Relaxed point defects in Ti2V4C5 (P2/m)

Each is one defect in a periodic cell, named by the atoms that it adds and removes. Nearby atoms may have rearranged, and its site needn't be the most stable one. Unless it was free, the lattice is the bulk crystal's, which may come from another functional.

Cu in place of one Ti atom (C30CuTi11V24), relaxed in r2SCAN:
66
Lattice="-5.1153 2.969 -7.1962 -0.0312 5.9381 7.1912 5.1778 2.969 -7.1862" pbc="T T T"
C 0.042 5.936 -10.788
V -0.758 4.455 -9.599
V -0.746 7.436 -9.6
V 1.689 5.945 -9.535
C 0.893 4.459 -8.477
C -1.699 5.934 -8.492
C 0.9 7.425 -8.474
Ti 0.031 2.969 -7.191
Ti -2.562 4.439 -7.18
Ti 2.624 4.443 -7.201
Ti 0.03 5.935 -7.19
Ti 0.03 8.923 -7.192
C 1.775 2.97 -5.895
C -0.833 4.457 -5.902
C 4.288 4.471 -5.869
C -3.392 5.924 -5.886
C 1.763 5.937 -5.881
C -0.843 7.424 -5.905
C 1.756 8.919 -5.875
C -0.861 10.375 -5.874
C -3.336 2.966 -5.801
V -1.602 2.969 -4.828
V 3.518 2.973 -4.846
V -4.352 4.435 -4.794
V 0.819 4.46 -4.783
V -1.633 5.941 -4.836
V 3.502 5.961 -4.816
V 0.802 7.434 -4.782
V -1.656 8.882 -4.829
V 0.786 10.404 -4.788
C 0.033 2.968 -3.595
C 0.016 5.938 -3.596
C -0.002 8.908 -3.596
V -0.755 1.472 -2.403
V 1.687 2.994 -2.362
V -0.771 4.442 -2.409
V -3.471 5.915 -2.375
V 1.664 5.936 -2.355
V -0.788 7.416 -2.408
V 4.383 7.441 -2.397
V 1.633 8.907 -2.363
V -3.487 8.903 -2.345
C 3.367 8.91 -1.39
C 0.892 1.502 -1.317
C -1.725 2.957 -1.316
C 0.874 4.452 -1.286
C -1.731 5.939 -1.31
C 3.423 5.952 -1.305
C -4.256 7.405 -1.322
C 0.864 7.42 -1.289
C -1.744 8.906 -1.296
Cu 0 0 0
Ti 0.001 2.954 0.001
Ti -2.573 4.454 -0.002
Ti 2.573 4.454 0.002
Ti 0.001 5.941 -0.001
Ti -2.593 7.434 0.01
Ti 2.594 7.437 -0.012
C -0.869 4.452 1.283
C 1.73 5.942 1.301
C -0.862 7.418 1.286
V -1.657 5.931 2.344
V 0.777 4.44 2.408
V 0.789 7.421 2.408
C -0.016 2.969 3.596
C -0.011 5.941 3.596

Cu in place of one V atom (C30CuTi12V23), relaxed in r2SCAN:
66
Lattice="-5.1153 2.969 -7.1962 -0.0312 5.9381 7.1912 5.1778 2.969 -7.1862" pbc="T T T"
C 0.05 5.94 -10.784
V -0.747 4.452 -9.599
V -0.738 7.433 -9.613
V 1.681 5.938 -9.523
C 0.898 4.458 -8.47
C -1.698 5.936 -8.492
C 0.908 7.429 -8.473
Ti 0.031 2.973 -7.179
Ti -2.537 4.443 -7.166
Ti 2.602 4.456 -7.189
Ti 0.042 5.961 -7.203
Ti -2.532 7.427 -7.193
Ti 0.034 8.913 -7.194
C -3.43 2.968 -5.875
C 1.75 2.971 -5.882
C -0.819 4.511 -5.916
C 4.3 4.453 -5.898
C -3.371 5.926 -5.87
C 1.771 5.944 -5.869
C -0.83 7.438 -5.906
C 1.775 8.923 -5.868
C -0.849 10.397 -5.897
V -1.603 5.937 -4.862
Cu -1.701 2.967 -4.774
V 3.485 2.974 -4.817
V -4.349 4.433 -4.8
V 0.791 4.447 -4.792
V 3.511 5.938 -4.837
V 0.809 7.433 -4.769
V -1.636 8.91 -4.834
V 0.797 10.412 -4.789
C 0.039 2.97 -3.573
C -5.127 5.945 -3.597
C 0.014 5.937 -3.601
C 0.017 8.905 -3.588
V -0.746 1.504 -2.418
V -0.739 4.433 -2.417
V -3.471 5.945 -2.363
V 1.686 5.948 -2.367
V -0.773 7.422 -2.4
V 4.374 7.429 -2.409
V -3.461 8.905 -2.361
V 1.674 8.91 -2.362
V 1.713 2.968 -2.342
C 0.885 1.479 -1.282
C -1.73 2.971 -1.333
C 0.89 4.452 -1.284
C -1.731 5.945 -1.315
C 3.422 5.946 -1.307
C -4.269 7.431 -1.289
C 0.873 7.426 -1.285
C -1.728 8.906 -1.277
C 3.418 8.907 -1.304
Ti 0.01 2.966 0.004
Ti -2.563 4.46 -0.01
Ti 0.019 5.921 -0.026
Ti -2.569 7.428 0.019
Ti 2.569 7.428 0.005
Ti 5.129 8.91 -0.01
C -0.859 4.445 1.279
C 1.738 5.939 1.316
C -0.851 7.366 1.272
V -1.633 5.942 2.325
V 0.777 4.451 2.418
V 0.759 7.428 2.397
C -0.015 5.944 3.59

Cu in place of one C atom (C29CuTi12V24), relaxed in r2SCAN:
66
Lattice="-5.1153 2.969 -7.1962 -0.0312 5.9381 7.1912 5.1778 2.969 -7.1862" pbc="T T T"
C 0.06 5.936 -10.83
V -0.756 4.45 -9.596
V 1.709 5.937 -9.623
V -0.773 7.413 -9.589
C 0.907 4.453 -8.504
C -1.671 5.937 -8.497
C 0.9 7.423 -8.507
Ti -2.49 4.518 -7.285
Ti 0.041 2.967 -7.187
Ti 2.593 4.47 -7.211
Ti 0.05 5.939 -7.204
Ti 2.594 7.417 -7.209
Ti 0.024 8.905 -7.199
C 1.789 2.971 -5.891
C -0.805 4.446 -5.903
C 4.284 4.485 -5.904
C -3.4 5.93 -5.88
C 1.752 5.953 -5.916
C -0.856 7.395 -5.903
C 1.745 8.912 -5.886
C -0.859 10.363 -5.908
Cu -3.36 2.969 -5.567
V 3.536 2.972 -4.858
V 0.874 4.491 -4.783
V -1.651 5.885 -4.845
V 3.454 5.979 -4.836
V 0.79 7.383 -4.784
V -1.687 8.868 -4.837
V -1.362 2.966 -4.704
V -4.463 4.682 -4.696
V 0.689 10.16 -4.694
C 0.154 2.973 -3.575
C 0.016 5.933 -3.599
C 5.09 6.004 -3.57
C -0.047 8.838 -3.572
V -0.76 1.497 -2.423
V 1.689 2.979 -2.354
V -0.76 4.468 -2.406
V -3.503 5.946 -2.38
V 1.678 5.937 -2.358
V -0.777 7.402 -2.415
V 4.348 7.436 -2.417
V 1.662 8.891 -2.358
V -3.485 8.908 -2.349
C 0.879 1.486 -1.274
C -1.728 2.978 -1.34
C 0.88 4.458 -1.285
C -1.736 5.926 -1.322
C 3.412 5.927 -1.306
C -4.286 7.429 -1.285
C 0.872 7.413 -1.287
C -1.727 8.908 -1.297
C 3.406 8.92 -1.306
Ti -2.528 7.355 -0.103
Ti 5.053 8.912 -0.08
Ti -0.007 2.973 -0.007
Ti 2.569 4.456 0.006
Ti 0.008 5.934 -0.003
Ti 2.563 7.414 -0.004
C -0.896 4.478 1.284
C 1.721 5.924 1.288
C -0.842 7.429 1.287
V -1.689 5.985 2.347
V 0.754 4.492 2.408
V 0.844 7.383 2.406
C -0.014 5.946 3.595
